Relaxed point defects in GaSe (P63mc)

Each is one defect in a periodic cell, named by the atoms that it adds and removes. Nearby atoms may have rearranged, and its site needn't be the most stable one. Unless it was free, the lattice is the bulk crystal's, which may come from another functional.

One Ga vacancy (Ga55Se56), relaxed in r2SCAN+rVV10:
111
Lattice="-9.3866 -3.2516 0 7.5093 -6.5033 0 0 0 32.175" pbc="T T T"
Ga -3.727 -6.552 0.196
Ga -0.034 -6.556 0.167
Ga 3.684 -6.606 0.216
Ga -5.575 -3.366 0.178
Ga -0.008 -0.429 0.38
Ga -1.89 -3.137 2.327
Ga 1.901 -3.111 2.334
Ga -0.009 -6.453 2.595
Ga -3.764 -6.428 2.627
Ga -5.64 -3.107 2.608
Ga 3.756 -6.32 2.656
Se 0.001 -1.522 2.666
Se 0.011 -8.564 3.644
Se 5.671 -5.321 3.634
Se -1.853 -5.216 3.65
Se 1.788 -5.173 3.645
Se -3.661 -2.075 3.644
Se -5.705 -5.316 3.652
Se -1.873 -9.686 6.828
Se -3.749 -6.424 6.837
Se 0.005 -6.426 6.845
Se 3.759 -6.427 6.841
Se -5.627 -3.176 6.846
Se -1.866 -3.17 6.853
Se 1.87 -3.17 6.852
Ga -1.874 -7.519 7.984
Ga 1.883 -7.511 7.992
Ga -7.511 -4.252 7.999
Ga -3.75 -4.26 7.995
Ga 0.002 -4.265 8.007
Ga 3.759 -4.256 7.984
Ga -1.868 -1.001 7.998
Ga -1.874 -7.521 10.421
Ga 1.88 -7.516 10.429
Ga -7.507 -4.261 10.433
Ga -3.747 -4.262 10.431
Ga 0.003 -4.264 10.44
Ga 3.758 -4.261 10.422
Ga -1.873 -1.009 10.433
Se -1.874 -9.681 11.597
Se -3.75 -6.434 11.585
Se 0.001 -6.437 11.59
Se 3.756 -6.428 11.588
Se -5.626 -3.18 11.591
Se -1.874 -3.177 11.596
Se 1.884 -3.179 11.591
Se -1.877 -7.578 14.948
Se 1.878 -7.578 14.948
Se -7.509 -4.326 14.948
Se -3.755 -4.327 14.948
Se 0 -4.327 14.948
Se 3.755 -4.326 14.948
Se -1.877 -1.075 14.948
Ga -1.877 -9.746 16.106
Ga -3.755 -6.494 16.106
Ga 0 -6.494 16.106
Ga 3.755 -6.494 16.106
Ga -5.632 -3.243 16.106
Ga -1.877 -3.243 16.106
Ga 1.878 -3.243 16.106
Ga -1.877 -9.751 18.541
Ga -3.755 -6.499 18.541
Ga 0 -6.499 18.541
Ga 3.755 -6.499 18.541
Ga -5.632 -3.248 18.541
Ga -1.877 -3.248 18.541
Ga 1.877 -3.248 18.541
Se -1.877 -7.584 19.7
Se 1.877 -7.584 19.7
Se -7.509 -4.332 19.7
Se -3.755 -4.332 19.7
Se 0 -4.332 19.701
Se 3.754 -4.332 19.7
Se -1.877 -1.081 19.7
Se -3.757 -6.564 23.044
Se -0.002 -6.565 23.045
Se 3.752 -6.566 23.043
Se -5.634 -3.314 23.044
Se 1.874 -3.313 23.05
Se -0.002 -0.064 23.041
Se -1.88 -3.314 23.052
Ga -0.003 -8.735 24.202
Ga -5.633 -5.481 24.206
Ga -1.88 -5.484 24.207
Ga 1.876 -5.484 24.205
Ga 5.63 -5.483 24.2
Ga -3.76 -2.229 24.207
Ga -0.003 -2.228 24.209
Ga -0.006 -8.741 26.637
Ga -5.632 -5.484 26.642
Ga -1.88 -5.492 26.642
Ga 1.878 -5.49 26.64
Ga 5.633 -5.489 26.634
Ga -3.763 -2.232 26.643
Ga -0.004 -2.228 26.645
Se -3.758 -6.576 27.795
Se 0 -6.575 27.796
Se 3.757 -6.568 27.798
Se -5.64 -3.317 27.8
Se -1.885 -3.32 27.792
Se 1.876 -3.32 27.792
Se -0.004 -0.062 27.803
Se -1.891 -5.601 31.034
Se -0.003 -2.321 31.008
Se 1.875 -5.6 31.067
Se -5.552 -5.503 31.07
Se -3.821 -2.205 31.083
Se -0.118 -8.879 31.435
Se 5.725 -5.616 31.461
Ga -1.936 -3.409 32.098
Ga 1.931 -3.395 32.105
